Relaxed structures from a DFT study of dmap adsorbed on Si-terminated NiSi2(111)

They can include metastable forms and reference structures, such as a clean host or a free molecule. Learned potentials proposed many of the starting structures, and made any amorphous part.

A slab (C5H12NNi36OSi72), relaxed in rev-vdW-DF2 with the first 54 atoms held:
127
Lattice="11.5344 0 0 -5.7672 9.9891 0 0 0 27.5" pbc="T T F"
Si 0 2.22 6
Si 3.845 2.22 6
Si 7.69 2.22 6
Si -1.922 5.55 6
Si 1.922 5.55 6
Si 5.767 5.55 6
Si -3.845 8.879 6
Si 0 8.879 6
Si 3.845 8.879 6
Ni 1.922 1.11 6.785
Ni 5.767 1.11 6.785
Ni 9.612 1.11 6.785
Ni 0 4.44 6.785
Ni 3.845 4.44 6.785
Ni 7.69 4.44 6.785
Ni -1.922 7.769 6.785
Ni 1.922 7.769 6.785
Ni 5.767 7.769 6.785
Si 0 0 7.57
Si 3.845 0 7.57
Si 7.69 0 7.57
Si -1.922 3.33 7.57
Si 1.922 3.33 7.57
Si 5.767 3.33 7.57
Si -3.845 6.659 7.57
Si 0 6.659 7.57
Si 3.845 6.659 7.57
Si 1.922 1.11 9.139
Si 5.767 1.11 9.139
Si 9.612 1.11 9.139
Si 0 4.44 9.139
Si 3.845 4.44 9.139
Si 7.69 4.44 9.139
Si -1.922 7.769 9.139
Si 1.922 7.769 9.139
Si 5.767 7.769 9.139
Ni 0 0 9.924
Ni 3.845 0 9.924
Ni 7.69 0 9.924
Ni -1.922 3.33 9.924
Ni 1.922 3.33 9.924
Ni 5.767 3.33 9.924
Ni -3.845 6.659 9.924
Ni 0 6.659 9.924
Ni 3.845 6.659 9.924
Si 0 2.22 10.709
Si 3.845 2.22 10.709
Si 7.69 2.22 10.709
Si -1.922 5.55 10.709
Si 1.922 5.55 10.709
Si 5.767 5.55 10.709
Si -3.845 8.879 10.709
Si 0 8.879 10.709
Si 3.845 8.879 10.709
Si -1.89 3.316 12.267
Si 1.955 3.312 12.272
Si 5.8 3.31 12.277
Si -3.814 6.641 12.275
Si 0.031 6.639 12.274
Si 3.879 6.639 12.277
Si -5.734 9.97 12.275
Si -1.89 9.97 12.279
Si 1.959 9.968 12.273
Ni 0.03 2.205 13.055
Ni 3.874 2.204 13.059
Ni 7.734 2.203 13.052
Ni -1.893 5.53 13.073
Ni 1.957 5.526 13.066
Ni 5.804 5.526 13.064
Ni -3.811 8.857 13.062
Ni 0.038 8.854 13.055
Ni 3.884 8.858 13.063
Si 1.956 1.088 13.831
Si 5.805 1.091 13.824
Si 9.651 1.09 13.846
Si 1.96 7.748 13.844
Si 0.033 4.42 13.851
Si 3.886 4.417 13.861
Si 7.723 4.414 13.872
Si 5.808 7.744 13.854
Si -1.885 7.755 13.855
Si 0.054 2.198 15.431
Si 7.763 2.179 15.435
Si 1.981 5.503 15.446
Si 0.065 8.846 15.447
Si 3.902 8.851 15.441
Si 3.893 2.18 15.462
Si -1.889 5.526 15.452
Si 5.826 5.524 15.458
Si -3.799 8.844 15.464
Ni 1.965 1.08 16.116
Ni 5.841 1.081 16.099
Ni 1.984 7.726 16.149
Ni 9.679 1.078 16.158
Ni 0.045 4.418 16.161
Ni 3.915 4.393 16.174
Ni 7.725 4.393 16.192
Ni 5.817 7.735 16.164
Ni -1.871 7.754 16.154
Si 3.912 0.005 16.935
Si 5.812 3.25 16.949
Si -1.869 3.299 16.863
Si 1.971 3.293 16.894
Si -3.784 6.635 16.913
Si 0.042 6.646 16.878
Si 3.894 6.626 16.863
Si -5.7 9.964 16.886
Si 1.973 9.956 16.881
O 3.867 0.173 18.604
H 5.87 0.587 18.887
H 7.416 1.852 19.13
H 3.736 2.55 19.056
N 5.748 3.182 19.052
H 6.155 5.264 19.081
H 4.423 4.829 19.21
H 7.804 3.582 19.298
C 4.906 0.749 19.401
C 5.438 4.558 19.525
C 4.669 2.268 19.57
C 7.085 2.801 19.574
H 4.547 2.513 20.641
H 5.516 4.592 20.624
H -0.689 8.934 20.571
C 4.922 0.019 20.736
H 7.038 2.707 20.671
H 3.964 0.156 21.26
H 5.733 0.399 21.377

A slab (C5H12NNi36OSi72), relaxed in rev-vdW-DF2 with the first 54 atoms held:
127
Lattice="11.5344 0 0 -5.7672 9.9891 0 0 0 27.5" pbc="T T F"
Si 0 2.22 6
Si 3.845 2.22 6
Si 7.69 2.22 6
Si -1.922 5.55 6
Si 1.922 5.55 6
Si 5.767 5.55 6
Si -3.845 8.879 6
Si 0 8.879 6
Si 3.845 8.879 6
Ni 1.922 1.11 6.785
Ni 5.767 1.11 6.785
Ni 9.612 1.11 6.785
Ni 0 4.44 6.785
Ni 3.845 4.44 6.785
Ni 7.69 4.44 6.785
Ni -1.922 7.769 6.785
Ni 1.922 7.769 6.785
Ni 5.767 7.769 6.785
Si 0 0 7.57
Si 3.845 0 7.57
Si 7.69 0 7.57
Si -1.922 3.33 7.57
Si 1.922 3.33 7.57
Si 5.767 3.33 7.57
Si -3.845 6.659 7.57
Si 0 6.659 7.57
Si 3.845 6.659 7.57
Si 1.922 1.11 9.139
Si 5.767 1.11 9.139
Si 9.612 1.11 9.139
Si 0 4.44 9.139
Si 3.845 4.44 9.139
Si 7.69 4.44 9.139
Si -1.922 7.769 9.139
Si 1.922 7.769 9.139
Si 5.767 7.769 9.139
Ni 0 0 9.924
Ni 3.845 0 9.924
Ni 7.69 0 9.924
Ni -1.922 3.33 9.924
Ni 1.922 3.33 9.924
Ni 5.767 3.33 9.924
Ni -3.845 6.659 9.924
Ni 0 6.659 9.924
Ni 3.845 6.659 9.924
Si 0 2.22 10.709
Si 3.845 2.22 10.709
Si 7.69 2.22 10.709
Si -1.922 5.55 10.709
Si 1.922 5.55 10.709
Si 5.767 5.55 10.709
Si -3.845 8.879 10.709
Si 0 8.879 10.709
Si 3.845 8.879 10.709
Si -1.888 3.307 12.275
Si 1.959 3.311 12.273
Si 5.8 3.309 12.276
Si -3.814 6.637 12.274
Si 0.032 6.638 12.28
Si 3.878 6.638 12.274
Si -5.732 9.973 12.267
Si -1.889 9.97 12.276
Si 1.955 9.969 12.273
Ni 0.044 2.197 13.069
Ni 3.88 2.198 13.06
Ni 7.724 2.195 13.065
Ni -1.89 5.522 13.059
Ni 1.959 5.527 13.062
Ni 5.8 5.528 13.064
Ni -3.815 8.86 13.052
Ni 0.039 8.861 13.06
Ni 3.887 8.862 13.054
Si 9.654 1.09 13.846
Si -1.884 7.747 13.83
Si 1.962 7.746 13.828
Si 5.807 7.748 13.849
Si 1.969 1.082 13.868
Si 5.8 1.086 13.863
Si 0.04 4.421 13.852
Si 3.882 4.413 13.854
Si 7.725 4.416 13.85
Si 0.079 2.192 15.447
Si 7.737 2.175 15.444
Si 5.825 5.519 15.448
Si -3.801 8.836 15.438
Si 3.903 8.852 15.426
Si 3.898 2.193 15.45
Si -1.88 5.509 15.453
Si 1.99 5.509 15.458
Si 0.057 8.835 15.465
Ni -1.88 7.732 16.105
Ni 1.988 7.739 16.111
Ni 2.002 1.063 16.184
Ni 5.805 1.063 16.175
Ni 9.679 1.087 16.152
Ni 0.062 4.41 16.153
Ni 3.908 4.405 16.164
Ni 7.737 4.394 16.158
Ni 5.816 7.736 16.162
Si -1.856 3.311 16.88
Si 1.978 3.297 16.915
Si 5.821 3.288 16.875
Si -3.779 6.629 16.9
Si 0.052 6.613 16.926
Si 3.887 6.633 16.884
Si -5.715 9.957 16.851
Si 1.99 9.952 16.872
Si -1.86 9.902 16.963
H 0.428 8.788 18.512
O 0.061 6.738 18.602
H -3.897 9.091 19.116
N -1.88 9.737 19.128
H 2.093 0.871 19.24
H -2.079 7.651 19.156
C 0.041 8.032 19.227
H 4.29 1.809 19.341
H 5.735 0.772 19.367
C -1.406 8.397 19.601
C -3.289 9.887 19.567
C 4.692 0.851 19.7
H 2 7.742 20.073
C 0.984 7.982 20.416
H -1.544 8.374 20.698
H -3.341 9.811 20.666
H 4.64 0.818 20.802
H 1.008 8.951 20.94
H 0.659 7.205 21.125

A slab (C5H12NNi36OSi72), relaxed in rev-vdW-DF2 with the first 54 atoms held:
127
Lattice="11.5344 0 0 -5.7672 9.9891 0 0 0 27.5" pbc="T T F"
Si 0 2.22 6
Si 3.845 2.22 6
Si 7.69 2.22 6
Si -1.922 5.55 6
Si 1.922 5.55 6
Si 5.767 5.55 6
Si -3.845 8.879 6
Si 0 8.879 6
Si 3.845 8.879 6
Ni 1.922 1.11 6.785
Ni 5.767 1.11 6.785
Ni 9.612 1.11 6.785
Ni 0 4.44 6.785
Ni 3.845 4.44 6.785
Ni 7.69 4.44 6.785
Ni -1.922 7.769 6.785
Ni 1.922 7.769 6.785
Ni 5.767 7.769 6.785
Si 0 0 7.57
Si 3.845 0 7.57
Si 7.69 0 7.57
Si -1.922 3.33 7.57
Si 1.922 3.33 7.57
Si 5.767 3.33 7.57
Si -3.845 6.659 7.57
Si 0 6.659 7.57
Si 3.845 6.659 7.57
Si 1.922 1.11 9.139
Si 5.767 1.11 9.139
Si 9.612 1.11 9.139
Si 0 4.44 9.139
Si 3.845 4.44 9.139
Si 7.69 4.44 9.139
Si -1.922 7.769 9.139
Si 1.922 7.769 9.139
Si 5.767 7.769 9.139
Ni 0 0 9.924
Ni 3.845 0 9.924
Ni 7.69 0 9.924
Ni -1.922 3.33 9.924
Ni 1.922 3.33 9.924
Ni 5.767 3.33 9.924
Ni -3.845 6.659 9.924
Ni 0 6.659 9.924
Ni 3.845 6.659 9.924
Si 0 2.22 10.709
Si 3.845 2.22 10.709
Si 7.69 2.22 10.709
Si -1.922 5.55 10.709
Si 1.922 5.55 10.709
Si 5.767 5.55 10.709
Si -3.845 8.879 10.709
Si 0 8.879 10.709
Si 3.845 8.879 10.709
Si -1.886 3.308 12.278
Si 1.955 3.309 12.274
Si 5.797 3.308 12.274
Si -3.813 6.643 12.276
Si 0.034 6.639 12.272
Si 3.873 6.647 12.267
Si -5.728 9.971 12.274
Si -1.889 9.967 12.277
Si 1.963 9.965 12.275
Ni 5.787 5.536 13.044
Ni 0.038 2.199 13.062
Ni 3.877 2.197 13.063
Ni 7.726 2.189 13.053
Ni -1.882 5.533 13.059
Ni 1.957 5.531 13.061
Ni -3.809 8.857 13.067
Ni 0.04 8.854 13.062
Ni 3.895 8.861 13.081
Si 5.807 1.086 13.843
Si 3.879 4.418 13.845
Si 7.721 4.418 13.797
Si 1.97 7.749 13.849
Si 1.958 1.085 13.856
Si 9.654 1.098 13.865
Si 0.036 4.414 13.852
Si -1.883 7.746 13.857
Si 5.816 7.742 13.882
Si 3.906 2.187 15.443
Si 7.744 2.184 15.447
Si 1.972 5.518 15.436
Si 5.787 5.516 15.425
Si 0.063 8.834 15.439
Si 0.072 2.183 15.46
Si -1.869 5.504 15.458
Si -3.783 8.85 15.459
Si 3.935 8.859 15.464
Ni 5.824 1.059 16.147
Ni 7.706 4.41 16.052
Ni 1.992 1.073 16.165
Ni 9.681 1.105 16.173
Ni 0.047 4.402 16.156
Ni 3.88 4.405 16.159
Ni -1.867 7.72 16.167
Ni 2.006 7.746 16.157
Ni 5.859 7.722 16.211
Si 1.963 3.298 16.888
Si 5.826 3.294 16.864
Si -3.758 6.554 16.937
Si 0.083 6.629 16.858
Si 3.917 6.623 16.882
Si -1.857 9.946 16.873
Si -5.711 9.968 16.917
Si 1.995 9.975 16.881
Si -1.914 3.343 16.966
O 9.216 3.451 18.584
H -1.496 6.176 18.768
N -3.578 6.345 19.057
H 6.867 4.531 19.182
H 5.882 6.022 19.23
H -4.616 8.188 19.191
H -2.832 8.326 19.193
H 0.101 4.389 19.499
C -2.243 5.796 19.487
C 6.816 5.555 19.574
C -3.685 7.74 19.563
C -2.062 4.286 19.705
C -0.645 4.044 20.229
H -0.502 2.966 20.385
H 8.752 3.953 20.474
H -2.01 6.261 20.462
H 6.834 5.544 20.677
H -3.685 7.734 20.666
H -0.477 4.564 21.184
